Relaxed point defects in Mo3Mg2O8 (P63mc)

Each is one defect in a periodic cell, named by the atoms that it adds and removes. Nearby atoms may have rearranged, and its site needn't be the most stable one. Unless it was free, the lattice is the bulk crystal's, which may come from another functional.

Mg in place of one Mo atom (Mg13Mo17O48, charge -2), loosely relaxed in r2SCAN:
78
Lattice="0 0 9.9236 8.6306 4.9829 0 0 9.9658 0" pbc="T T T"
Mg 2.816 1.695 0.113
Mg 5.753 6.721 0.188
Mg 8.567 11.587 0.187
O 4.232 10.847 1.197
O 2.898 3.333 1.314
O 1.433 5.814 1.336
O 4.324 5.83 1.309
O 7.184 5.816 1.335
O 1.438 10.772 1.308
O 8.616 13.269 1.306
O 0.116 3.253 1.421
O 5.737 3.343 1.413
O 2.851 8.305 1.416
O 5.691 8.352 1.404
O 7.129 10.829 1.415
Mo 4.475 9.321 2.415
Mo 5.669 11.395 2.407
Mo 0.008 1.432 2.508
Mo 1.633 4.254 2.514
Mo 4.149 4.276 2.481
Mo 2.895 6.446 2.497
Mg 7.295 9.076 2.495
Mo 1.245 9.215 2.481
Mo 7.369 14.198 2.497
O 1.391 2.515 3.641
O 5.753 4.881 3.649
O 2.858 9.838 3.643
O 4.416 2.572 3.651
O 0.144 4.829 3.692
O 7.396 7.422 3.689
O 1.525 7.522 3.652
O 4.184 7.54 3.654
O 5.874 9.889 3.702
O 7.067 12.536 3.654
O 2.913 4.996 3.916
O 0.004 9.924 3.915
Mg 5.769 6.693 4.401
Mg 2.909 11.605 4.428
Mg 8.592 11.586 4.401
Mg 0.007 3.313 5.041
Mg 5.755 3.326 5.048
Mg 2.87 8.3 5.048
O 1.416 4.147 6.295
O 4.323 4.161 6.286
O 7.161 4.153 6.293
O 2.861 6.667 6.297
O 8.623 6.66 6.295
O 1.433 9.124 6.286
O 4.3 9.139 6.254
O 7.194 9.133 6.267
O 5.742 11.631 6.253
O 2.868 1.665 6.39
O 5.742 6.651 6.391
O 8.618 11.63 6.391
Mo 1.247 0.723 7.443
Mo 2.872 3.542 7.44
Mo 5.743 8.529 7.44
Mo 4.494 10.69 7.441
Mo 6.994 10.689 7.442
Mo 1.605 5.713 7.453
Mo 4.127 5.722 7.455
Mo 7.36 5.716 7.452
Mo 8.612 13.496 7.452
O 1.528 2.44 8.589
O 4.192 2.444 8.585
O 5.741 5.125 8.612
O 1.307 7.41 8.614
O 4.408 7.425 8.609
O 7.074 7.422 8.612
O 2.857 10.094 8.589
O 8.616 10.091 8.614
O 7.278 12.4 8.604
O 2.868 4.986 8.867
O 8.622 4.987 8.866
O 5.744 9.97 8.862
Mg 5.732 3.333 9.4
Mg 2.855 8.316 9.403
Mg 8.623 8.307 9.426

Mg in place of one Mo atom (Mg13Mo17O48, charge -1, atomic moments summing to 0.9 μB), loosely relaxed in r2SCAN:
78
Lattice="0 0 9.9236 8.6306 4.9829 0 0 9.9658 0" pbc="T T T"
Mg 2.822 1.691 0.116
Mg 5.755 6.701 0.17
Mg 8.582 11.595 0.17
O 4.232 10.845 1.246
O 2.898 3.327 1.32
O 1.427 5.815 1.335
O 4.32 5.834 1.309
O 7.181 5.821 1.335
O 1.444 10.773 1.317
O 8.611 13.271 1.308
O 0.102 3.262 1.42
O 5.737 3.341 1.413
O 2.852 8.307 1.415
O 5.66 8.352 1.41
O 7.112 10.851 1.417
Mo 4.457 9.28 2.412
Mo 5.698 11.43 2.407
Mo 0.003 1.436 2.51
Mo 1.63 4.258 2.514
Mo 4.141 4.284 2.477
Mo 2.884 6.442 2.495
Mg 7.302 9.071 2.513
Mo 1.236 9.217 2.476
Mo 7.366 14.209 2.496
O 1.385 2.519 3.637
O 4.426 2.557 3.635
O 5.748 4.872 3.646
O 1.531 7.532 3.647
O 4.189 7.544 3.647
O 2.875 9.835 3.629
O 7.067 12.53 3.649
O 0.134 4.835 3.691
O 7.385 7.428 3.688
O 5.831 9.916 3.683
O 2.91 4.997 3.915
O 0.002 9.927 3.913
Mg 5.768 6.679 4.409
Mg 2.901 11.61 4.426
Mg 8.605 11.594 4.408
Mg 0.011 3.312 5.045
Mg 5.754 3.33 5.054
Mg 2.868 8.295 5.054
O 1.418 4.146 6.296
O 4.321 4.157 6.285
O 7.165 4.151 6.294
O 2.863 6.663 6.295
O 8.625 6.66 6.296
O 1.437 9.125 6.285
O 4.301 9.134 6.27
O 7.198 9.13 6.284
O 5.746 11.635 6.271
O 2.872 1.661 6.386
O 5.745 6.651 6.392
O 8.618 11.63 6.392
Mo 1.249 0.723 7.443
Mo 2.872 3.536 7.438
Mo 1.606 5.712 7.45
Mo 5.746 8.52 7.441
Mo 4.49 10.693 7.44
Mo 7.002 10.693 7.444
Mo 8.618 13.498 7.45
Mo 4.13 5.719 7.451
Mo 7.364 5.713 7.451
O 1.537 2.433 8.591
O 4.198 2.434 8.587
O 5.745 5.126 8.609
O 1.308 7.409 8.609
O 4.413 7.426 8.607
O 7.073 7.424 8.614
O 2.867 10.093 8.588
O 8.613 10.092 8.616
O 7.282 12.395 8.606
O 2.87 4.983 8.863
O 8.626 4.986 8.867
O 5.745 9.97 8.859
Mg 0.003 3.319 9.42
Mg 5.735 3.337 9.392
Mg 2.853 8.312 9.394

Mo in place of one O atom (Mg12Mo19O47, charge +2), loosely relaxed in r2SCAN:
78
Lattice="0 0 9.9236 8.6306 4.9829 0 0 9.9658 0" pbc="T T T"
Mg 2.856 1.649 0.152
Mg 5.777 6.633 0.152
Mg 0.002 6.67 0.152
O 2.852 3.308 1.324
O 1.44 5.839 1.321
O 4.339 5.798 1.32
O 5.777 8.293 1.322
O 4.291 10.781 1.324
O 7.191 10.824 1.32
O 1.454 0.839 1.41
O 5.71 3.297 1.439
O 0 3.372 1.44
O 7.176 5.821 1.41
O 2.92 8.28 1.44
O 8.629 13.27 1.41
Mo -0.001 1.495 2.527
Mo 4.118 4.245 2.48
Mo 7.334 4.235 2.532
Mo 1.614 4.275 2.484
Mo 2.896 6.426 2.48
Mo 1.295 9.217 2.527
Mo 4.509 9.226 2.484
Mo 7.013 9.26 2.481
Mo 5.736 11.409 2.48
O 4.427 2.555 3.637
O 4.204 7.537 3.637
O 8.63 9.837 3.638
O 1.338 2.576 3.682
O 5.727 4.851 3.682
O 1.564 7.517 3.681
O 7.292 7.561 3.681
O 2.901 9.836 3.682
O 7.065 12.5 3.681
O 2.877 4.983 3.902
O 5.754 9.966 3.902
Mg 2.919 1.685 4.432
Mg 5.712 6.666 4.431
Mg 8.629 11.579 4.431
Mo 0.003 0.002 4.549
Mg 5.696 3.288 5.072
Mg 2.933 8.271 5.072
Mg 8.63 8.37 5.072
O 0.003 1.558 6.109
O 7.283 4.204 6.107
O 1.35 9.19 6.108
O 1.423 4.144 6.299
O 4.329 4.143 6.301
O 2.879 6.659 6.299
O 4.3 9.126 6.3
O 7.207 9.13 6.299
O 5.752 11.643 6.3
O 2.871 1.657 6.402
O 5.763 6.64 6.401
O 0.001 6.654 6.401
Mo 2.882 3.533 7.447
Mo 1.619 5.702 7.446
Mo 4.132 5.714 7.449
Mo 5.748 8.517 7.446
Mo 4.501 10.695 7.448
Mo 7.014 10.687 7.449
Mo 1.287 0.743 7.476
Mo 7.347 5.725 7.473
Mo 0.001 8.484 7.472
O 1.498 2.41 8.574
O 4.168 2.406 8.618
O 5.797 5.073 8.567
O 0.002 5.157 8.619
O 4.466 7.389 8.619
O 7.137 7.394 8.568
O 1.342 7.467 8.567
O 2.837 10.058 8.573
O 7.292 12.451 8.566
O 0.001 0.001 8.87
O 2.877 4.984 8.867
O 5.755 9.966 8.868
Mg 5.717 3.301 9.418
Mg 0.002 3.367 9.419
Mg 2.917 8.284 9.418

Mo in place of one O atom (Mg12Mo19O47, charge +4, atomic moments summing to 1.9 μB), loosely relaxed in r2SCAN:
78
Lattice="0 0 9.9236 8.6306 4.9829 0 0 9.9658 0" pbc="T T T"
Mo 1.327 4.087 0.224
Mg 5.796 6.668 0.168
Mg 2.926 11.49 0.181
Mg 8.539 11.737 0.182
O 2.88 3.309 1.294
O 1.429 5.821 1.294
O 7.191 5.822 1.346
O 5.762 8.299 1.346
O 4.311 5.81 1.353
O 0.004 8.329 1.363
O 1.469 10.798 1.358
O 4.338 10.787 1.363
O 7.21 10.822 1.358
O 5.742 3.333 1.481
O 2.883 8.289 1.482
Mo 0.004 1.475 2.484
Mo 4.161 4.254 2.527
Mo 7.373 4.272 2.511
Mo 2.888 6.459 2.526
Mo 4.512 9.233 2.512
Mo 7.032 9.233 2.485
Mo 1.269 9.258 2.522
Mo 5.775 11.416 2.522
Mo 1.506 4.191 2.662
O 4.401 2.55 3.637
O 5.713 4.868 3.638
O 1.532 7.518 3.638
O 4.196 7.496 3.637
O 1.339 2.545 3.717
O 7.315 7.545 3.652
O 2.892 9.814 3.67
O 8.628 9.852 3.717
O 7.069 12.545 3.67
O 8.625 5.033 3.921
O 5.795 9.936 3.923
O 2.927 5.012 3.951
Mg 5.761 6.647 4.451
Mg 2.898 11.583 4.48
Mg 8.604 11.665 4.481
Mg 5.732 3.31 5.073
Mg 2.857 8.291 5.073
Mg 8.582 8.276 5.06
O 4.288 4.133 6.279
O 2.847 6.628 6.279
O 1.408 9.114 6.295
O 4.263 9.113 6.29
O 5.721 11.609 6.296
O 7.147 14.082 6.289
O 2.83 1.667 6.448
O 1.322 4.085 6.448
O 5.695 6.609 6.421
O 8.604 6.705 6.433
O 7.232 9.081 6.433
O 8.615 11.582 6.449
Mo 2.939 3.516 7.463
Mo 7.297 5.628 7.487
Mo 4.139 5.71 7.492
Mo 1.638 5.769 7.463
Mo 5.647 8.486 7.487
Mo 1.237 10.589 7.494
Mo 4.435 10.671 7.458
Mo 6.914 10.725 7.495
Mo 8.583 13.455 7.458
Mg 8.537 8.25 7.804
O 4.144 2.426 8.638
O 5.712 5.074 8.626
O 1.297 7.358 8.639
O 4.374 7.391 8.626
O 7.011 7.369 8.578
O 2.813 10.07 8.637
O 7.252 12.348 8.638
O 1.488 2.522 8.764
O 0.052 5.008 8.765
O 2.872 4.979 8.942
O 5.66 9.969 8.889
O 8.587 14.865 8.89
Mg 5.713 3.299 9.463
Mg 2.838 8.28 9.463

Mo in place of one O atom (Mg12Mo19O47, charge +6), loosely relaxed in r2SCAN:
78
Lattice="0 0 9.9236 8.6306 4.9829 0 0 9.9658 0" pbc="T T T"
Mo 1.426 4.144 0.034
Mg 5.81 6.675 0.191
Mg 2.931 11.459 0.207
Mg 8.512 11.757 0.207
O 2.879 3.39 1.224
O 1.5 5.78 1.222
O 4.331 5.822 1.41
O 7.197 5.812 1.352
O 0.016 8.325 1.383
O 5.756 8.308 1.352
O 1.465 10.803 1.363
O 4.342 10.799 1.384
O 7.213 10.814 1.363
O 5.749 3.333 1.489
O 2.885 8.295 1.489
Mo 4.175 4.22 2.528
Mo 7.385 4.271 2.523
Mo 8.627 6.448 2.486
Mo 2.866 6.49 2.528
Mo 4.516 9.239 2.524
Mo 7.02 9.229 2.486
Mo 1.271 9.274 2.532
Mo 5.793 11.412 2.531
Mo 1.526 4.202 2.597
O 4.389 2.553 3.622
O 5.7 4.862 3.634
O 1.528 7.506 3.623
O 4.185 7.487 3.634
O 1.364 2.574 3.671
O 0.035 4.875 3.67
O 7.33 7.553 3.651
O 2.892 9.806 3.679
O 7.062 12.55 3.68
O 0.004 0.063 3.933
O 2.949 5.024 3.923
O 5.811 9.937 3.932
Mg 5.767 6.651 4.442
Mg 2.887 11.582 4.479
Mg 8.598 11.656 4.479
Mg 8.608 8.291 5.039
Mg 5.722 3.314 5.077
Mg 2.855 8.28 5.076
O 4.267 4.129 6.305
O 2.834 6.613 6.305
O 1.4 9.093 6.293
O 4.247 9.108 6.292
O 5.699 11.613 6.294
O 7.135 14.072 6.292
O 5.673 6.597 6.42
O 8.608 6.695 6.424
O 7.226 9.09 6.423
O 2.816 1.689 6.454
O 1.316 4.081 6.496
O 8.625 11.557 6.455
Mo 2.948 3.507 7.487
Mo 7.299 5.624 7.479
Mo 4.177 5.733 7.526
Mo 1.635 5.781 7.487
Mo 5.644 8.493 7.48
Mo 1.228 10.565 7.477
Mo 4.416 10.663 7.452
Mo 6.887 10.729 7.479
Mo 8.566 13.438 7.451
Mg 8.508 8.233 7.758
O 5.71 5.069 8.627
O 4.368 7.392 8.627
O 6.999 7.362 8.568
O 2.793 10.08 8.638
O 7.25 12.328 8.638
O 4.11 2.43 8.66
O 1.283 7.326 8.66
O 1.425 2.538 8.84
O 0.034 4.947 8.84
O 5.645 9.975 8.879
O 8.585 14.85 8.877
O 2.945 5.022 8.983
Mg 2.824 8.29 9.469
Mg 5.715 13.249 9.47

Mo in place of one O atom (Mg12Mo19O47, charge -2), loosely relaxed in r2SCAN:
78
Lattice="0 0 9.9236 8.6306 4.9829 0 0 9.9658 0" pbc="T T T"
Mg 2.829 1.636 0.106
Mg 5.813 6.618 0.106
Mg 0.004 6.73 0.103
O 2.837 3.305 1.272
O 4.344 5.799 1.277
O 1.432 5.859 1.281
O 5.796 8.287 1.271
O 4.289 10.779 1.276
O 7.201 10.841 1.279
O 1.456 0.858 1.431
O 5.688 3.284 1.399
O 0 3.392 1.392
O 7.179 5.839 1.44
O 2.945 8.27 1.4
O 0.003 8.289 1.462
Mo 4.111 4.243 2.434
Mo 1.609 4.277 2.437
Mo 2.893 6.432 2.441
Mo 4.522 9.225 2.437
Mo 7.019 9.26 2.436
Mo 5.739 11.41 2.441
Mo 0.005 1.477 2.594
Mo 7.34 4.257 2.578
Mo 1.294 9.248 2.578
O 0.001 4.897 3.593
O 4.266 7.504 3.588
O 4.363 12.482 3.587
O 1.351 2.655 3.663
O 5.636 4.819 3.651
O 1.619 7.475 3.673
O 7.283 7.638 3.665
O 2.992 9.807 3.651
O 7.011 12.451 3.671
O 2.872 4.981 3.854
O 5.76 9.964 3.859
Mg 0.001 6.637 4.392
Mg 5.786 6.619 4.398
Mg 2.841 11.601 4.404
Mo 8.62 14.874 4.87
Mg 5.612 3.247 5.032
Mg 3.008 8.236 5.036
Mg 0.002 3.419 5.055
O 7.093 4.132 5.994
O 1.533 9.136 6.009
O 0.009 1.671 6.055
O 4.295 4.136 6.28
O 1.422 4.178 6.275
O 2.901 6.648 6.272
O 4.339 9.116 6.28
O 7.214 9.158 6.277
O 5.731 11.629 6.277
O -0.001 6.641 6.352
O 5.729 6.654 6.36
O 2.905 11.638 6.367
Mo 8.625 13.534 7.344
Mo 1.625 5.734 7.447
Mo 7.332 5.679 7.372
Mo 1.302 10.678 7.38
Mo 7.011 10.715 7.449
Mo 2.855 3.539 7.455
Mo 4.135 5.701 7.456
Mo 5.781 8.518 7.451
Mo 4.501 10.679 7.457
O 1.538 2.448 8.58
O 4.201 2.428 8.6
O 0.003 5.133 8.595
O 5.731 5.101 8.606
O 1.344 7.435 8.577
O 4.441 7.415 8.598
O 7.104 7.423 8.575
O 2.909 10.084 8.609
O 7.293 12.413 8.581
O 0 0.003 8.78
O 2.865 4.993 8.877
O 5.771 9.969 8.876
Mg 0.003 3.336 9.37
Mg 5.749 3.318 9.38
Mg 2.888 8.301 9.38

Mo in place of one O atom (Mg12Mo19O47, charge +1, atomic moments summing to 0.9 μB), loosely relaxed in r2SCAN:
78
Lattice="0 0 9.9236 8.6306 4.9829 0 0 9.9658 0" pbc="T T T"
Mg 2.846 1.643 0.144
Mg 5.788 6.626 0.144
Mg 0.001 6.683 0.144
O 2.851 3.306 1.318
O 1.438 5.842 1.317
O 4.342 5.799 1.315
O 5.779 8.29 1.317
O 4.289 10.782 1.318
O 7.193 10.826 1.315
O 1.455 0.84 1.429
O 5.707 3.295 1.434
O 0.001 3.375 1.435
O 7.177 5.822 1.428
O 0 8.288 1.428
O 2.924 8.278 1.435
Mo 0 1.493 2.549
Mo 4.119 4.245 2.474
Mo 1.615 4.274 2.477
Mo 2.895 6.426 2.474
Mo 1.293 9.219 2.55
Mo 4.509 9.227 2.477
Mo 7.014 9.259 2.474
Mo 5.736 11.41 2.474
Mo 7.335 4.235 2.55
O 4.415 2.549 3.632
O 4.214 7.531 3.632
O 8.63 9.849 3.633
O 1.345 2.595 3.682
O 5.709 4.848 3.682
O 1.576 7.503 3.681
O 7.286 7.579 3.681
O 2.92 9.832 3.682
O 7.053 12.485 3.682
O 2.877 4.983 3.895
O 5.754 9.966 3.895
Mg 2.908 1.678 4.436
Mg 5.722 6.661 4.434
Mg 8.63 11.591 4.434
Mo -0.001 0 4.621
Mg 5.682 3.281 5.071
Mg -0.001 3.402 5.071
Mg 2.946 8.264 5.071
O 0.003 1.589 6.045
O 7.252 4.187 6.045
O 1.378 9.174 6.044
O 4.32 4.138 6.304
O 1.422 4.156 6.303
O 2.888 6.655 6.303
O 4.31 9.12 6.303
O 7.208 9.14 6.303
O 5.744 11.637 6.304
O 2.869 1.656 6.404
O 5.765 6.638 6.403
O 0.001 6.657 6.403
Mo 1.266 0.73 7.461
Mo 2.873 3.531 7.458
Mo 1.621 5.712 7.457
Mo 4.139 5.707 7.459
Mo 7.368 5.712 7.457
Mo 0 8.509 7.457
Mo 5.757 8.514 7.457
Mo 4.495 10.688 7.458
Mo 7.012 10.696 7.46
O 1.511 2.416 8.586
O 4.177 2.412 8.618
O 0.001 5.145 8.619
O 5.787 5.083 8.585
O 4.456 7.395 8.618
O 7.122 7.399 8.583
O 1.338 7.452 8.583
O 2.848 10.067 8.586
O 7.295 12.436 8.584
O 0.002 0.001 8.863
O 2.878 4.984 8.878
O 5.755 9.966 8.878
Mg 5.728 3.307 9.413
Mg 0.001 3.354 9.413
Mg 2.905 8.29 9.412

Mo in place of one O atom (Mg12Mo19O47, charge +5, atomic moments summing to 0.9 μB), loosely relaxed in r2SCAN:
78
Lattice="0 0 9.9236 8.6306 4.9829 0 0 9.9658 0" pbc="T T T"
Mo 1.373 4.115 0.111
Mg 5.797 6.668 0.178
Mg 2.928 11.477 0.185
Mg 8.527 11.745 0.185
O 2.874 3.353 1.277
O 1.464 5.795 1.278
O 4.319 5.815 1.426
O 7.19 5.819 1.351
O 0.011 8.325 1.373
O 5.759 8.299 1.35
O 1.465 10.809 1.356
O 4.339 10.795 1.373
O 7.218 10.813 1.357
O 5.743 3.332 1.484
O 2.881 8.29 1.484
Mo 4.168 4.208 2.535
Mo 7.383 4.275 2.516
Mo 2.851 6.489 2.535
Mo 8.628 6.456 2.487
Mo 4.518 9.237 2.516
Mo 7.028 9.226 2.487
Mo 1.266 9.278 2.522
Mo 5.792 11.406 2.521
Mo 1.52 4.199 2.632
O 4.393 2.546 3.631
O 5.71 4.856 3.637
O 1.525 7.513 3.631
O 4.185 7.499 3.637
O 1.353 2.563 3.697
O 0.019 4.871 3.697
O 7.321 7.548 3.652
O 2.889 9.808 3.672
O 7.062 12.545 3.672
O 0 0.06 3.926
O 2.979 5.042 3.937
O 5.806 9.935 3.925
Mg 5.759 6.646 4.447
Mg 2.888 11.576 4.484
Mg 8.594 11.66 4.485
Mg 5.732 3.31 5.083
Mg 2.857 8.291 5.082
Mg 8.592 8.282 5.054
O 4.276 4.128 6.288
O 2.837 6.62 6.288
O 1.404 9.109 6.296
O 4.257 9.11 6.291
O 5.714 11.608 6.296
O 7.142 14.079 6.291
O 2.827 1.678 6.45
O 5.685 6.603 6.419
O 8.602 6.7 6.426
O 7.227 9.082 6.426
O 8.621 11.574 6.45
O 1.319 4.083 6.463
Mo 2.936 3.509 7.477
Mo 7.297 5.629 7.484
Mo 4.154 5.719 7.501
Mo 1.631 5.77 7.477
Mo 5.648 8.487 7.485
Mo 1.23 10.587 7.49
Mo 4.43 10.666 7.455
Mo 6.907 10.72 7.49
Mo 8.576 13.45 7.455
Mg 8.524 8.243 7.785
O 4.13 2.428 8.647
O 5.709 5.074 8.628
O 1.293 7.344 8.647
O 4.372 7.389 8.629
O 7.006 7.366 8.576
O 2.806 10.073 8.636
O 7.25 12.341 8.636
O 1.467 2.517 8.775
O 0.036 4.993 8.776
O 5.654 9.969 8.885
O 8.585 14.86 8.885
O 2.91 5.001 8.958
Mg 2.833 8.285 9.461
Mg 5.715 13.259 9.461

Mo in place of one O atom (Mg12Mo19O47, charge +3, atomic moments summing to 0.9 μB), loosely relaxed in r2SCAN:
78
Lattice="0 0 9.9236 8.6306 4.9829 0 0 9.9658 0" pbc="T T T"
Mg 5.798 6.669 0.169
Mg 2.921 11.49 0.185
Mg 8.535 11.733 0.185
Mo 1.35 4.101 0.291
O 2.895 3.249 1.291
O 4.295 5.801 1.278
O 7.192 5.825 1.347
O 1.384 5.865 1.291
O 5.765 8.297 1.346
O 1.466 10.781 1.362
O 4.335 10.774 1.355
O 7.194 10.827 1.361
O 8.623 13.315 1.356
O 5.745 3.334 1.48
O 2.886 8.29 1.48
Mo 0.011 1.469 2.492
Mo 4.141 4.292 2.511
Mo 7.365 4.27 2.513
Mo 2.91 6.422 2.51
Mo 1.264 9.236 2.527
Mo 4.508 9.226 2.514
Mo 7.028 9.242 2.494
Mo 5.755 11.42 2.527
Mo 1.49 4.182 2.668
O 5.714 4.871 3.64
O 4.2 7.495 3.639
O 1.32 2.521 3.734
O 4.407 2.549 3.65
O 1.536 7.524 3.651
O 7.304 7.539 3.653
O 2.892 9.817 3.67
O 8.597 9.847 3.734
O 7.071 12.542 3.671
O 8.619 5.02 3.926
O 5.781 9.936 3.931
O 2.888 4.989 3.954
Mg 5.754 6.644 4.447
Mg 2.899 11.59 4.47
Mg 8.611 11.663 4.47
Mg 5.729 3.313 5.06
Mg 2.858 8.286 5.06
Mg 8.577 8.273 5.057
O 4.295 4.136 6.28
O 2.854 6.634 6.28
O 1.416 9.121 6.296
O 4.269 9.114 6.288
O 5.73 11.613 6.297
O 7.152 14.087 6.287
O 2.837 1.663 6.445
O 1.326 4.087 6.443
O 5.705 6.615 6.419
O 8.609 6.713 6.439
O 7.242 9.081 6.439
O 8.614 11.591 6.446
Mo 2.937 3.515 7.46
Mo 7.304 5.631 7.487
Mo 4.139 5.711 7.485
Mo 1.637 5.768 7.461
Mo 5.653 8.491 7.488
Mo 1.244 10.597 7.499
Mo 4.446 10.673 7.459
Mo 6.923 10.727 7.499
Mo 8.591 13.463 7.458
Mg 8.552 8.259 7.83
O 4.158 2.423 8.631
O 5.719 5.076 8.621
O 1.301 7.371 8.631
O 4.379 7.396 8.621
O 7.017 7.372 8.581
O 2.821 10.066 8.636
O 7.253 12.359 8.636
O 1.508 2.517 8.752
O 0.058 5.029 8.752
O 2.868 4.977 8.929
O 5.667 9.97 8.893
O 8.591 14.871 8.893
Mg 5.712 3.305 9.469
Mg 2.842 8.276 9.47

Mo in place of one O atom (Mg12Mo19O47, charge -1, atomic moments summing to 0.9 μB), loosely relaxed in r2SCAN:
78
Lattice="0 0 9.9236 8.6306 4.9829 0 0 9.9658 0" pbc="T T T"
Mg 2.84 1.64 0.122
Mg 5.814 6.617 0.107
Mg 0.006 6.711 0.106
O 2.85 3.308 1.283
O 4.347 5.802 1.287
O 1.436 5.852 1.284
O 5.787 8.283 1.284
O 4.291 10.78 1.283
O 7.199 10.83 1.288
O 1.457 0.842 1.433
O 5.696 3.289 1.402
O -0.001 3.387 1.404
O 7.183 5.827 1.431
O 0.007 8.291 1.43
O 2.933 8.271 1.404
Mo 4.117 4.247 2.443
Mo 1.615 4.277 2.443
Mo 2.893 6.431 2.444
Mo 4.512 9.226 2.443
Mo 7.016 9.255 2.445
Mo 5.737 11.409 2.444
Mo 0.005 1.483 2.572
Mo 7.343 4.239 2.551
Mo 1.287 9.228 2.57
O 4.378 2.527 3.596
O 0 4.885 3.6
O 4.231 7.523 3.6
O 1.352 2.638 3.656
O 5.675 4.836 3.659
O 1.599 7.481 3.667
O 7.278 7.61 3.667
O 2.961 9.818 3.655
O 7.026 12.463 3.661
O 2.876 4.984 3.862
O 5.754 9.965 3.862
Mg 2.862 1.651 4.418
Mg 5.735 6.65 4.403
Mg 8.627 11.606 4.402
Mo 8.571 14.913 4.773
Mg 5.624 3.247 5.036
Mg 0.007 3.419 5.052
Mg 2.966 8.262 5.051
O 0.028 1.633 5.98
O 7.128 4.122 5.971
O 1.432 9.177 5.975
O 4.303 4.138 6.284
O 1.426 4.174 6.292
O 2.902 6.657 6.278
O 4.328 9.115 6.293
O 7.216 9.151 6.278
O 5.735 11.624 6.284
O 2.904 1.677 6.385
O 5.75 6.646 6.364
O 8.63 11.624 6.362
Mo 1.628 5.74 7.447
Mo 4.148 5.707 7.448
Mo 7.374 5.671 7.36
Mo 5.785 8.507 7.448
Mo 1.299 10.714 7.406
Mo 7.016 10.705 7.447
Mo 8.599 13.519 7.357
Mo 2.867 3.542 7.46
Mo 4.501 10.679 7.46
O 4.205 2.428 8.599
O 1.548 2.451 8.609
O 0.008 5.131 8.594
O 5.763 5.103 8.591
O 1.339 7.443 8.568
O 4.446 7.408 8.594
O 7.115 7.406 8.569
O 2.897 10.082 8.611
O 7.3 12.406 8.589
O 8.629 4.981 8.793
O 2.879 5.003 8.869
O 5.773 9.96 8.869
Mg -0.001 3.339 9.382
Mg 5.753 3.322 9.381
Mg 2.89 8.296 9.382

Mo in place of one Mg atom (Mg11Mo19O48, charge +2, atomic moments summing to 1.9 μB), loosely relaxed in r2SCAN:
78
Lattice="0 0 9.9236 8.6306 4.9829 0 0 9.9658 0" pbc="T T T"
Mg 2.877 1.663 0.11
Mg 0.003 6.644 0.111
Mg 5.757 6.647 0.111
O 1.451 0.846 1.325
O 2.87 3.306 1.326
O 1.422 5.815 1.327
O 4.325 5.82 1.302
O 7.18 5.828 1.325
O 0.001 8.295 1.303
O 5.76 8.289 1.326
O 4.306 10.803 1.302
O 7.214 10.8 1.325
O 2.876 8.307 1.426
O 5.755 13.287 1.427
O 8.63 8.304 1.455
Mo 0 1.42 2.454
Mo 1.644 4.27 2.456
Mo 4.147 4.268 2.473
Mo 2.893 6.444 2.472
Mo 1.255 9.225 2.473
Mo 4.481 9.25 2.475
Mo 6.984 9.257 2.454
Mo 5.74 11.421 2.473
Mo 7.377 14.207 2.477
O 4.428 2.557 3.624
O 5.754 4.855 3.624
O 1.55 7.538 3.625
O 4.205 7.54 3.625
O 2.875 9.838 3.626
O 7.08 12.521 3.625
O 1.314 2.562 3.712
O -0.001 4.84 3.712
O 7.314 7.545 3.708
O 2.887 4.99 3.886
O 0.001 9.954 3.889
O 5.742 9.971 3.889
Mg 5.711 6.619 4.441
Mg -0.001 6.693 4.44
Mg 2.92 11.603 4.44
Mg 5.754 3.323 5.067
Mg 2.876 8.305 5.067
Mo 8.628 8.304 5.115
O 0.002 1.698 6.268
O 1.408 4.136 6.266
O 4.321 4.145 6.279
O 7.181 4.155 6.278
O 2.873 6.654 6.279
O 1.45 9.137 6.278
O 4.311 9.125 6.278
O 7.225 9.12 6.268
O 5.76 11.637 6.277
O -0.001 6.646 6.395
O 5.755 6.646 6.396
O 2.878 11.626 6.395
Mo 4.134 5.71 7.433
Mo 0.001 8.518 7.432
Mo 4.501 10.691 7.433
Mo 2.897 3.518 7.454
Mo 1.618 5.734 7.455
Mo 7.352 5.697 7.456
Mo 5.733 8.503 7.456
Mo 1.281 10.68 7.458
Mo 7.012 10.719 7.459
O 1.538 2.437 8.57
O 4.202 2.439 8.595
O 0.002 5.098 8.571
O 5.768 5.112 8.598
O 1.336 7.404 8.595
O 4.434 7.423 8.598
O 7.098 7.421 8.567
O 2.868 10.093 8.596
O 7.297 12.387 8.597
O 0.001 0.002 8.858
O 2.879 4.984 8.855
O 5.755 9.967 8.859
Mg 0.002 3.324 9.41
Mg 5.754 3.324 9.4
Mg 2.879 8.306 9.399
